Relaxed structures: P63/mmc WSe2(0001) on P-3m1 Nd2O2Se(0001)

4 cells of WSe2(0001) on 3 of Nd2O2Se(0001), with [2-1-10] along [1-100]; the film is strained by +4.8% and +4.8% in the plane and −2.1% along its normal. The learned potential PET-MAD placed the film on the substrate, for up to three pairs of terminations. DFT then relaxed up to 6 Å on each side of the interface, with the rest of the substrate held and the rest of the film rigid, and the same atoms of each slab alone.

The interface (18 Nd, 18 O, 41 Se and 16 W atoms), relaxed in r2SCAN+rVV10:
93
Lattice="0 6.9119 0 -5.9859 -3.4559 0 0 0 60.48" pbc="T T F"
O -3.992 2.302 7.59
O -0.001 2.302 7.59
O -1.997 5.758 7.59
Nd -3.993 -2.304 8.167
Nd -1.998 1.152 8.167
Nd -0.003 4.608 8.167
Se -3.991 0.004 10.271
Se -0.001 0.004 10.271
Se -1.996 3.459 10.271
Nd -1.995 -1.152 12.377
Nd -3.991 2.304 12.377
Nd 0 2.304 12.377
O -3.991 -2.304 12.982
O -1.995 1.152 12.982
O 0 4.608 12.982
O -1.995 -1.152 14.746
O -3.991 2.304 14.746
O 0 2.304 14.746
Nd -3.991 -2.304 15.35
Nd -1.995 1.152 15.35
Nd 0 4.608 15.35
Se -3.991 0 17.375
Se 0 0 17.375
Se -1.995 3.456 17.375
Nd -1.995 -1.152 19.4
Nd -3.991 2.304 19.4
Nd 0 2.304 19.4
O -3.991 -2.304 20.005
O -1.995 1.152 20.005
O 0 4.608 20.005
O -1.995 -1.152 21.769
O -3.991 2.304 21.769
O 0 2.304 21.769
Nd -3.991 -2.304 22.381
Nd -1.995 1.152 22.381
Nd 0 4.607 22.38
Se -3.99 -0.001 24.41
Se -1.996 3.454 24.409
Se 0 6.909 24.409
Nd -3.991 2.3 26.441
Nd -1.993 5.754 26.44
Nd 0 2.301 26.467
O -3.996 -2.307 27
O -1.988 1.148 27
O 0 4.603 27.006
Se -5.971 -1.014 30.036
Se -2.996 0.715 30.043
Se -5.966 2.46 30.04
Se -2.964 4.164 30.043
W -4.965 -2.737 31.654
W -1.98 -1.009 31.655
W -4.981 0.72 31.655
W -1.981 2.437 31.655
Se -5.971 -1.013 33.265
Se -2.985 0.714 33.271
Se -5.971 2.452 33.269
Se -2.971 4.17 33.27
Se -4.974 -2.741 36.485
Se -1.981 -1.014 36.485
Se -4.974 0.714 36.485
Se -1.981 2.442 36.485
W -5.97 -1.014 38.101
W -2.977 0.714 38.101
W -5.97 2.442 38.101
W -2.977 4.17 38.101
Se -4.974 -2.742 39.717
Se -1.981 -1.014 39.717
Se -4.974 0.714 39.717
Se -1.981 2.442 39.717
Se -5.969 -1.015 42.898
Se -2.976 0.713 42.898
Se -5.969 2.441 42.898
Se -2.976 4.169 42.898
W -4.972 -2.743 44.512
W -1.979 -1.014 44.512
W -4.972 0.714 44.512
W -1.979 2.441 44.512
Se -5.969 -1.016 46.127
Se -2.976 0.712 46.127
Se -5.969 2.44 46.127
Se -2.976 4.168 46.127
Se -4.971 -2.735 49.479
Se -1.978 -1.007 49.479
Se -4.971 0.721 49.479
Se -1.978 2.449 49.479
W -5.969 -1.008 51.089
W -2.976 0.72 51.089
W -5.969 2.448 51.089
W -2.976 4.176 51.089
Se -4.971 -2.737 52.703
Se -1.978 -1.009 52.703
Se -4.971 0.719 52.703
Se -1.978 2.447 52.703

The strained slab of P63/mmc WSe2(0001) alone (32 Se and 16 W atoms), relaxed in r2SCAN+rVV10:
48
Lattice="0 6.9119 0 -5.9859 -3.4559 0 0 0 35.84" pbc="T T F"
Se -5.932 -1.033 6.56
Se -2.939 0.695 6.56
Se -5.932 2.423 6.56
Se -2.939 4.151 6.56
W -4.935 -2.76 8.174
W -1.942 -1.033 8.174
W -4.935 0.695 8.174
W -1.941 2.423 8.174
Se -5.932 -1.033 9.788
Se -2.939 0.695 9.788
Se -5.932 2.423 9.788
Se -2.939 4.151 9.788
Se -4.959 -2.761 13.1
Se -1.966 -1.034 13.1
Se -4.959 0.694 13.1
Se -1.966 2.422 13.1
W -5.955 -1.034 14.716
W -2.962 0.694 14.716
W -5.955 2.422 14.716
W -2.962 4.15 14.716
Se -4.959 -2.762 16.331
Se -1.966 -1.034 16.331
Se -4.959 0.694 16.331
Se -1.966 2.422 16.331
Se -5.954 -1.035 19.513
Se -2.961 0.693 19.513
Se -5.954 2.421 19.513
Se -2.961 4.149 19.513
W -4.957 -2.763 21.127
W -1.964 -1.034 21.127
W -4.957 0.693 21.127
W -1.964 2.421 21.127
Se -5.954 -1.036 22.741
Se -2.961 0.692 22.741
Se -5.954 2.42 22.741
Se -2.961 4.148 22.741
Se -4.956 -2.755 26.093
Se -1.963 -1.027 26.093
Se -4.956 0.701 26.093
Se -1.963 2.429 26.093
W -5.954 -1.028 27.703
W -2.961 0.7 27.703
W -5.954 2.428 27.703
W -2.961 4.156 27.703
Se -4.956 -2.757 29.318
Se -1.963 -1.029 29.318
Se -4.956 0.699 29.318
Se -1.963 2.427 29.318
